Relaxed structures from a DFT study of a free-standing (100) film of 2 cation layers cut from rutile (P42/mnm) GeO2; bare

They can include metastable forms, forms that only their symmetry keeps from distorting, and reference structures, such as a clean host or a free molecule. Many lattices were held, and may come from another functional. Learned potentials proposed many of the starting structures, and made any amorphous part.

A film (2 Ge and 4 O atoms), relaxed in r2SCAN+rVV10:
6
Lattice="2.8746 0 0 0 4.4042 0 0 0 18.1" pbc="T T F"
O 1.44 3.692 7.008
Ge 0.003 4.249 7.959
O 1.441 1.017 8.639
O 0.004 3.219 9.461
Ge 1.442 2.047 10.141
O 0.005 1.49 11.092

A film (2 Ge and 4 O atoms), relaxed in r2SCAN+rVV10:
6
Lattice="2.8746 0 0 0 4.4042 0 0 0 17.9" pbc="T T F"
O 1.675 0.826 6.983
Ge 0.238 0.448 7.9
O 0.237 3.127 8.292
O 0.239 0.924 9.608
Ge 0.238 2.65 10
O 1.676 3.028 10.917
